Relaxed crystal structures

YInO3 (Pnma), relaxed in r2SCANh:
{"group": "Pnma", "cell": {"a": 5.792, "b": 8.094, "c": 5.472}, "sites": [["Y", "4c", 0.0649, 0.25, 0.4772], ["In", "4a", 0, 0, 0], ["O", "4c", 0.4315, 0.25, 0.6422], ["O", "8d", 0.1915, 0.5742, 0.6876]]}

Y8AuIn7O24 (P-1), relaxed in r2SCANh:
{"group": "P-1", "cell": {"a": 7.92, "b": 8.323, "c": 7.888, "alpha": 91.28, "beta": 92.92, "gamma": 91.45}, "sites": [["Au", "1a", 0, 0, 0], ["In", "1b", 0, 0, 0.5], ["In", "1c", 0, 0.5, 0], ["In", "1d", 0.5, 0, 0], ["In", "1e", 0.5, 0.5, 0], ["In", "1f", 0.5, 0, 0.5], ["In", "1g", 0, 0.5, 0.5], ["In", "1h", 0.5, 0.5, 0.5], ["Y", "2i", 0.2675, 0.256, 0.2044], ["Y", "2i", 0.7642, 0.2575, 0.7046], ["Y", "2i", 0.2916, 0.2396, 0.729], ["Y", "2i", 0.7941, 0.2421, 0.2255], ["O", "2i", 0.5315, 0.2447, 0.1062], ["O", "2i", 0.0349, 0.2469, 0.6037], ["O", "2i", 0.8628, 0.286, 0.9596], ["O", "2i", 0.3947, 0.2492, 0.4629], ["O", "2i", 0.4444, 0.5696, 0.2488], ["O", "2i", 0.9473, 0.5824, 0.7451], ["O", "2i", 0.4509, 0.916, 0.2462], ["O", "2i", 0.945, 0.9236, 0.7593], ["O", "2i", 0.7624, 0.9454, 0.0633], ["O", "2i", 0.2499, 0.9346, 0.5599], ["O", "2i", 0.7502, 0.6001, 0.0514], ["O", "2i", 0.2532, 0.5847, 0.5551]]}

Y8AgIn7O24 (P-1), relaxed in r2SCANh:
{"group": "P-1", "cell": {"a": 7.925, "b": 8.267, "c": 7.89, "alpha": 91.14, "beta": 93.07, "gamma": 91.14}, "sites": [["Ag", "1a", 0, 0, 0], ["In", "1b", 0, 0, 0.5], ["In", "1c", 0, 0.5, 0], ["In", "1d", 0.5, 0, 0], ["In", "1e", 0.5, 0.5, 0], ["In", "1f", 0.5, 0, 0.5], ["In", "1g", 0, 0.5, 0.5], ["In", "1h", 0.5, 0.5, 0.5], ["Y", "2i", 0.2672, 0.2534, 0.2022], ["Y", "2i", 0.7662, 0.2562, 0.7057], ["Y", "2i", 0.292, 0.2415, 0.7285], ["Y", "2i", 0.7951, 0.2427, 0.2254], ["O", "2i", 0.5331, 0.246, 0.105], ["O", "2i", 0.0353, 0.2477, 0.6028], ["O", "2i", 0.8734, 0.2765, 0.9599], ["O", "2i", 0.3941, 0.2489, 0.4617], ["O", "2i", 0.4436, 0.5716, 0.2486], ["O", "2i", 0.9451, 0.581, 0.7456], ["O", "2i", 0.449, 0.9177, 0.2464], ["O", "2i", 0.9459, 0.9251, 0.7588], ["O", "2i", 0.7609, 0.9402, 0.0601], ["O", "2i", 0.2501, 0.9342, 0.5607], ["O", "2i", 0.7504, 0.5945, 0.0531], ["O", "2i", 0.253, 0.5833, 0.5565]]}

Y8In7SbO24 (P-1), relaxed in r2SCANh:
{"group": "P-1", "cell": {"a": 7.997, "b": 8.172, "c": 7.99, "alpha": 89.68, "beta": 93.27, "gamma": 90.14}, "sites": [["Sb", "1a", 0, 0, 0], ["In", "1b", 0, 0, 0.5], ["In", "1c", 0, 0.5, 0], ["In", "1d", 0.5, 0, 0], ["In", "1e", 0.5, 0.5, 0], ["In", "1f", 0.5, 0, 0.5], ["In", "1g", 0, 0.5, 0.5], ["In", "1h", 0.5, 0.5, 0.5], ["Y", "2i", 0.2738, 0.2548, 0.2082], ["Y", "2i", 0.7683, 0.2535, 0.7037], ["Y", "2i", 0.2948, 0.2528, 0.7286], ["Y", "2i", 0.7933, 0.2557, 0.2322], ["O", "2i", 0.5383, 0.2511, 0.108], ["O", "2i", 0.0362, 0.2499, 0.6099], ["O", "2i", 0.8867, 0.2583, 0.9629], ["O", "2i", 0.3964, 0.251, 0.4644], ["O", "2i", 0.4397, 0.5714, 0.2484], ["O", "2i", 0.9399, 0.5732, 0.7471], ["O", "2i", 0.4386, 0.9241, 0.2491], ["O", "2i", 0.9399, 0.9154, 0.7406], ["O", "2i", 0.7449, 0.9185, 0.0581], ["O", "2i", 0.2526, 0.9227, 0.5601], ["O", "2i", 0.7512, 0.5747, 0.061], ["O", "2i", 0.2519, 0.5721, 0.5584]]}

Pb2Y15In15O48 (P1), relaxed in r2SCANh:
{"group": "P1", "cell": {"a": 11.617, "b": 8.102, "c": 11.026, "alpha": 89.78, "beta": 90, "gamma": 90.11}, "sites": [["Pb", "1a", -0.0015, 0.0033, 0.0017], ["Pb", "1a", 0.2713, 0.2486, 0.5018], ["Y", "1a", 0.0299, 0.2737, 0.2411], ["Y", "1a", 0.5338, 0.2374, 0.2356], ["Y", "1a", 0.0351, 0.2337, 0.7351], ["Y", "1a", 0.5289, 0.2745, 0.75], ["Y", "1a", 0.283, 0.2646, 0.0143], ["Y", "1a", 0.7771, 0.2685, 0.0092], ["Y", "1a", 0.7755, 0.2582, 0.5022], ["Y", "1a", 0.4676, 0.7634, 0.2662], ["Y", "1a", 0.9663, 0.7321, 0.265], ["Y", "1a", 0.4712, 0.7443, 0.7537], ["Y", "1a", 0.9743, 0.7702, 0.7498], ["Y", "1a", 0.2213, 0.7646, 0.4926], ["Y", "1a", 0.7176, 0.7622, 0.4903], ["Y", "1a", 0.2195, 0.7442, 0.988], ["Y", "1a", 0.7145, 0.7387, 0.9868], ["In", "1a", 0.5012, -0.0041, -0.0032], ["In", "1a", -0.002, -0.0045, 0.4935], ["In", "1a", 0.5034, 0.013, 0.5028], ["In", "1a", -0.0016, 0.506, -0.004], ["In", "1a", 0.4958, 0.5057, 0.0064], ["In", "1a", -0.004, 0.4951, 0.5049], ["In", "1a", 0.4975, 0.5019, 0.4998], ["In", "1a", 0.2475, -0.0018, 0.2468], ["In", "1a", 0.7515, 0.0009, 0.2433], ["In", "1a", 0.2625, 0.0064, 0.7513], ["In", "1a", 0.7491, -0.0042, 0.7492], ["In", "1a", 0.252, 0.5051, 0.2512], ["In", "1a", 0.7445, 0.5092, 0.2515], ["In", "1a", 0.2475, 0.5001, 0.7502], ["In", "1a", 0.7532, 0.4939, 0.7478], ["O", "1a", 0.2128, 0.2483, 0.3047], ["O", "1a", 0.7214, 0.2545, 0.3113], ["O", "1a", 0.2192, 0.2484, 0.8213], ["O", "1a", 0.7132, 0.239, 0.8196], ["O", "1a", 0.4881, 0.2573, 0.428], ["O", "1a", 0.9644, 0.2423, 0.4304], ["O", "1a", 0.4656, 0.2482, 0.9361], ["O", "1a", 0.9649, 0.2507, 0.926], ["O", "1a", 0.284, 0.7507, 0.178], ["O", "1a", 0.7858, 0.7554, 0.1752], ["O", "1a", 0.2821, 0.7528, 0.6825], ["O", "1a", 0.7883, 0.7385, 0.6807], ["O", "1a", 0.0345, 0.7584, 0.0738], ["O", "1a", 0.5344, 0.7499, 0.0752], ["O", "1a", 0.0341, 0.7423, 0.5626], ["O", "1a", 0.5355, 0.7561, 0.5664], ["O", "1a", 0.0891, 0.5462, 0.3407], ["O", "1a", 0.5996, 0.5947, 0.3511], ["O", "1a", 0.0939, 0.5895, 0.8454], ["O", "1a", 0.5936, 0.5592, 0.8462], ["O", "1a", 0.1006, 0.9094, 0.3448], ["O", "1a", 0.5931, 0.9473, 0.3362], ["O", "1a", 0.1008, 0.9381, 0.8469], ["O", "1a", 0.6066, 0.9038, 0.8509], ["O", "1a", 0.3461, 0.588, 0.4048], ["O", "1a", 0.8413, 0.5664, 0.4115], ["O", "1a", 0.3346, 0.5501, 0.9187], ["O", "1a", 0.8335, 0.5439, 0.9168], ["O", "1a", 0.3501, 0.9334, 0.4045], ["O", "1a", 0.8528, 0.9143, 0.3921], ["O", "1a", 0.3522, 0.9074, 0.9031], ["O", "1a", 0.8528, 0.9075, 0.903], ["O", "1a", 0.4028, 0.4197, 0.16], ["O", "1a", 0.9066, 0.452, 0.16], ["O", "1a", 0.4155, 0.4664, 0.6736], ["O", "1a", 0.8965, 0.3969, 0.6518], ["O", "1a", 0.4024, 0.0669, 0.1529], ["O", "1a", 0.9002, 0.0989, 0.1481], ["O", "1a", 0.4303, 0.0592, 0.6765], ["O", "1a", 0.9174, 0.0372, 0.6668], ["O", "1a", 0.1516, 0.4393, 0.0924], ["O", "1a", 0.6506, 0.4339, 0.0972], ["O", "1a", 0.1387, 0.4183, 0.6093], ["O", "1a", 0.6489, 0.4169, 0.5993], ["O", "1a", 0.1515, 0.083, 0.0922], ["O", "1a", 0.6541, 0.0809, 0.0897], ["O", "1a", 0.1535, 0.0487, 0.5958], ["O", "1a", 0.6779, 0.0444, 0.5752]]}

PbY8In7O24 (P-1), relaxed in r2SCANh:
{"group": "P-1", "cell": {"a": 11.631, "b": 8.096, "c": 11.12, "alpha": 90.13, "beta": 90.12, "gamma": 90.66}, "sites": [["Pb", "1a", 0, 0, 0], ["Pb", "1f", 0.5, 0, 0.5], ["In", "1d", 0.5, 0, 0], ["In", "1b", 0, 0, 0.5], ["In", "1c", 0, 0.5, 0], ["In", "1e", 0.5, 0.5, 0], ["In", "1g", 0, 0.5, 0.5], ["In", "1h", 0.5, 0.5, 0.5], ["In", "2i", 0.2445, 0.0056, 0.2452], ["In", "2i", 0.7426, -0.0022, 0.2406], ["In", "2i", 0.2488, 0.5145, 0.2533], ["In", "2i", 0.7499, 0.5049, 0.2544], ["Y", "2i", 0.0241, 0.2409, 0.2467], ["Y", "2i", 0.5278, 0.241, 0.2352], ["Y", "2i", 0.0361, 0.2508, 0.7347], ["Y", "2i", 0.5256, 0.2668, 0.7498], ["Y", "2i", 0.2819, 0.2676, 0.0132], ["Y", "2i", 0.7783, 0.2685, 0.0095], ["Y", "2i", 0.2741, 0.2433, 0.4985], ["Y", "2i", 0.779, 0.2436, 0.5045], ["O", "2i", 0.2067, 0.2707, 0.3138], ["O", "2i", 0.7145, 0.2542, 0.3177], ["O", "2i", 0.2149, 0.2476, 0.8254], ["O", "2i", 0.7138, 0.2366, 0.8205], ["O", "2i", 0.4533, 0.276, 0.4136], ["O", "2i", 0.9646, 0.2484, 0.4349], ["O", "2i", 0.4647, 0.251, 0.9362], ["O", "2i", 0.9653, 0.2438, 0.926], ["O", "2i", 0.1018, 0.5957, 0.3522], ["O", "2i", 0.6086, 0.5991, 0.3564], ["O", "2i", 0.0879, 0.5624, 0.8365], ["O", "2i", 0.5903, 0.5512, 0.837], ["O", "2i", 0.075, 0.9609, 0.3252], ["O", "2i", 0.5726, 0.9562, 0.2997], ["O", "2i", 0.1081, 0.9122, 0.8572], ["O", "2i", 0.6118, 0.9048, 0.8563], ["O", "2i", 0.3539, 0.6082, 0.4015], ["O", "2i", 0.8505, 0.5789, 0.4069], ["O", "2i", 0.3445, 0.5569, 0.904], ["O", "2i", 0.835, 0.5365, 0.9173], ["O", "2i", 0.3052, 0.9737, 0.4205], ["O", "2i", 0.8449, 0.9278, 0.3951], ["O", "2i", 0.3486, 0.9093, 0.9138], ["O", "2i", 0.8571, 0.8976, 0.9021]]}

YInO3 (Pnma), no spin, relaxed in r2SCANh:
{"group": "Pnma", "cell": {"a": 5.792, "b": 8.092, "c": 5.472}, "sites": [["Y", "4c", 0.0648, 0.25, 0.4772], ["In", "4a", 0, 0, 0], ["O", "4c", 0.4314, 0.25, 0.6424], ["O", "8d", 0.1915, 0.5741, 0.6875]]}

Y8PdIn7O24 (P-1), relaxed in r2SCANh:
{"group": "P-1", "cell": {"a": 10.885, "b": 7.922, "c": 8.13, "alpha": 89.2, "beta": 89.12, "gamma": 46.66}, "sites": [["Y", "2i", 0.2076, 0.564, 0.7445], ["Y", "2i", 0.2329, 0.0658, 0.7485], ["Y", "2i", 0.27, 0.9362, 0.25], ["Y", "2i", 0.2963, 0.4292, 0.259], ["Pd", "1f", 0.5, 0, 0.5], ["In", "1a", 0, 0, 0], ["In", "1b", 0, 0, 0.5], ["In", "1c", 0, 0.5, 0], ["In", "1d", 0.5, 0, 0], ["In", "1e", 0.5, 0.5, 0], ["In", "1g", 0, 0.5, 0.5], ["In", "1h", 0.5, 0.5, 0.5], ["O", "2i", 0.0353, 0.5685, 0.2517], ["O", "2i", 0.0556, 0.1978, 0.4233], ["O", "2i", 0.059, 0.1929, 0.0752], ["O", "2i", 0.1071, 0.9319, 0.7492], ["O", "2i", 0.2475, 0.6928, 0.0809], ["O", "2i", 0.2491, 0.6898, 0.4327], ["O", "2i", 0.2517, 0.3039, 0.9148], ["O", "2i", 0.2603, 0.3026, 0.5622], ["O", "2i", 0.3893, 0.0717, 0.2411], ["O", "2i", 0.4411, 0.8152, 0.5679], ["O", "2i", 0.443, 0.8045, 0.9208], ["O", "2i", 0.4636, 0.4345, 0.7495]]}

Y8AgIn7O24 (P-1), relaxed in r2SCANh:
{"group": "P-1", "cell": {"a": 15.787, "b": 8.243, "c": 7.942, "alpha": 89.99, "beta": 92.95, "gamma": 89.96}, "sites": [["Ag", "1a", 0, 0, 0], ["Ag", "1f", 0.5, 0, 0.5], ["In", "1b", 0, 0, 0.5], ["In", "1d", 0.5, 0, 0], ["In", "1c", 0, 0.5, 0], ["In", "1e", 0.5, 0.5, 0], ["In", "1g", 0, 0.5, 0.5], ["In", "1h", 0.5, 0.5, 0.5], ["In", "2i", 0.2519, -0.0131, 0.0032], ["In", "2i", 0.2515, -0.0072, 0.493], ["In", "2i", 0.2471, 0.4883, -0.0078], ["In", "2i", 0.2482, 0.4913, 0.5046], ["Y", "2i", 0.1351, 0.253, 0.2061], ["Y", "2i", 0.6359, 0.2381, 0.2198], ["Y", "2i", 0.388, 0.2373, 0.7042], ["Y", "2i", 0.8837, 0.2611, 0.7078], ["Y", "2i", 0.1467, 0.2266, 0.7284], ["Y", "2i", 0.6465, 0.2703, 0.7358], ["Y", "2i", 0.3962, 0.259, 0.2287], ["Y", "2i", 0.8976, 0.2436, 0.2251], ["O", "2i", 0.2673, 0.2299, 0.103], ["O", "2i", 0.7652, 0.2656, 0.1079], ["O", "2i", 0.0181, 0.2463, 0.603], ["O", "2i", 0.5203, 0.2789, 0.6255], ["O", "2i", 0.4476, 0.2417, 0.9662], ["O", "2i", 0.9353, 0.2816, 0.961], ["O", "2i", 0.1989, 0.239, 0.4621], ["O", "2i", 0.6991, 0.2569, 0.471], ["O", "2i", 0.2162, 0.5501, 0.2461], ["O", "2i", 0.7252, 0.6011, 0.2492], ["O", "2i", 0.4702, 0.5929, 0.7524], ["O", "2i", 0.9742, 0.584, 0.7442], ["O", "2i", 0.3746, 0.5372, 0.0769], ["O", "2i", 0.8771, 0.6093, 0.0543], ["O", "2i", 0.1262, 0.5818, 0.5559], ["O", "2i", 0.6276, 0.5829, 0.551], ["O", "2i", 0.2248, 0.9062, 0.2471], ["O", "2i", 0.7175, 0.9493, 0.2493], ["O", "2i", 0.4696, 0.9433, 0.7368], ["O", "2i", 0.9695, 0.9294, 0.7612], ["O", "2i", 0.3782, 0.9014, 0.0468], ["O", "2i", 0.8792, 0.9617, 0.0707], ["O", "2i", 0.1255, 0.9347, 0.5629], ["O", "2i", 0.6202, 0.925, 0.5561]]}

Y8AgIn7O24 (P-1), relaxed in r2SCANh:
{"group": "P-1", "cell": {"a": 15.83, "b": 8.251, "c": 7.916, "alpha": 91.13, "beta": 92.96, "gamma": 91.09}, "sites": [["Ag", "2i", 0.1256, -0.0009, 0.2527], ["In", "2i", 0.1259, -0.0051, 0.7481], ["In", "2i", 0.3771, -0.0137, 0.2586], ["In", "2i", 0.3766, -0.0034, 0.7435], ["In", "2i", 0.1236, 0.498, 0.2475], ["In", "2i", 0.1227, 0.4973, 0.7509], ["In", "2i", 0.3711, 0.4936, 0.2407], ["In", "2i", 0.3726, 0.4946, 0.7554], ["Y", "2i", 0.008, 0.2483, 0.9532], ["Y", "2i", 0.5093, 0.2411, 0.9629], ["Y", "2i", 0.2597, 0.2587, 0.4541], ["Y", "2i", 0.7584, 0.269, 0.458], ["Y", "2i", 0.0222, 0.2363, 0.4734], ["Y", "2i", 0.5194, 0.2716, 0.4774], ["Y", "2i", 0.2708, 0.2223, 0.9781], ["Y", "2i", 0.7727, 0.2434, 0.9755], ["O", "2i", 0.1422, 0.241, 0.8503], ["O", "2i", 0.6411, 0.2632, 0.8582], ["O", "2i", 0.8909, 0.2486, 0.3553], ["O", "2i", 0.3922, 0.2335, 0.3522], ["O", "2i", 0.3222, 0.2429, 0.7124], ["O", "2i", 0.8105, 0.2813, 0.7118], ["O", "2i", 0.0594, 0.2765, 0.2087], ["O", "2i", 0.5742, 0.2509, 0.2156], ["O", "2i", 0.0992, 0.5839, 0.9952], ["O", "2i", 0.598, 0.5929, 1.0013], ["O", "2i", 0.3396, 0.5436, 0.496], ["O", "2i", 0.849, 0.5794, 0.4961], ["O", "2i", 0.2505, 0.5822, 0.8053], ["O", "2i", 0.7525, 0.6076, 0.8076], ["O", "2i", 0.0011, 0.6024, 0.3017], ["O", "2i", 0.5, 0.5476, 0.3174], ["O", "2i", 0.0975, 0.9301, 0.0103], ["O", "2i", 0.595, 0.9413, 0.9933], ["O", "2i", 0.3515, 0.8968, 0.4991], ["O", "2i", 0.8478, 0.9233, 0.507], ["O", "2i", 0.2513, 0.9393, 0.8184], ["O", "2i", 0.7537, 0.9556, 0.8086], ["O", "2i", 0.0043, 0.9529, 0.3162], ["O", "2i", 0.5026, 0.903, 0.3044]]}

Y8AgIn7O24 (P-1), relaxed in r2SCANh:
{"group": "P-1", "cell": {"a": 15.882, "b": 8.113, "c": 8.042, "alpha": 89.51, "beta": 93.21, "gamma": 90.74}, "sites": [["Y", "1a", 0, 0, 0], ["Y", "1f", 0.5, 0, 0.5], ["In", "1b", 0, 0, 0.5], ["In", "1d", 0.5, 0, 0], ["In", "1c", 0, 0.5, 0], ["In", "1e", 0.5, 0.5, 0], ["In", "1g", 0, 0.5, 0.5], ["In", "1h", 0.5, 0.5, 0.5], ["In", "2i", 0.2484, -0.0077, 0.0036], ["In", "2i", 0.2507, -0.002, 0.4903], ["In", "2i", 0.2456, 0.4868, -0.0007], ["In", "2i", 0.2491, 0.4995, 0.5045], ["Ag", "2i", 0.1365, 0.286, 0.2249], ["Y", "2i", 0.6365, 0.2451, 0.2079], ["Y", "2i", 0.3844, 0.2526, 0.7081], ["Y", "2i", 0.8837, 0.2559, 0.7037], ["Y", "2i", 0.1475, 0.2352, 0.7299], ["Y", "2i", 0.6474, 0.2676, 0.7334], ["Y", "2i", 0.3943, 0.2595, 0.2257], ["Y", "2i", 0.8935, 0.243, 0.2294], ["O", "2i", 0.2629, 0.2357, 0.1074], ["O", "2i", 0.7668, 0.2673, 0.1039], ["O", "2i", 0.0184, 0.2464, 0.6118], ["O", "2i", 0.5183, 0.2553, 0.6099], ["O", "2i", 0.4457, 0.2478, 0.9621], ["O", "2i", 0.9437, 0.2581, 0.9603], ["O", "2i", 0.1974, 0.2472, 0.4669], ["O", "2i", 0.6968, 0.253, 0.4646], ["O", "2i", 0.2153, 0.5549, 0.2484], ["O", "2i", 0.7266, 0.5902, 0.2485], ["O", "2i", 0.4646, 0.5689, 0.7494], ["O", "2i", 0.9764, 0.5766, 0.7446], ["O", "2i", 0.374, 0.5454, 0.0729], ["O", "2i", 0.8802, 0.5988, 0.0554], ["O", "2i", 0.1256, 0.5775, 0.5558], ["O", "2i", 0.6271, 0.5665, 0.5638], ["O", "2i", 0.2286, 0.898, 0.2467], ["O", "2i", 0.7145, 0.9423, 0.2505], ["O", "2i", 0.475, 0.9176, 0.7537], ["O", "2i", 0.9622, 0.9136, 0.7442], ["O", "2i", 0.3756, 0.9079, 0.053], ["O", "2i", 0.8749, 0.9756, 0.1082], ["O", "2i", 0.1257, 0.9219, 0.5479], ["O", "2i", 0.6284, 0.9111, 0.5582]]}
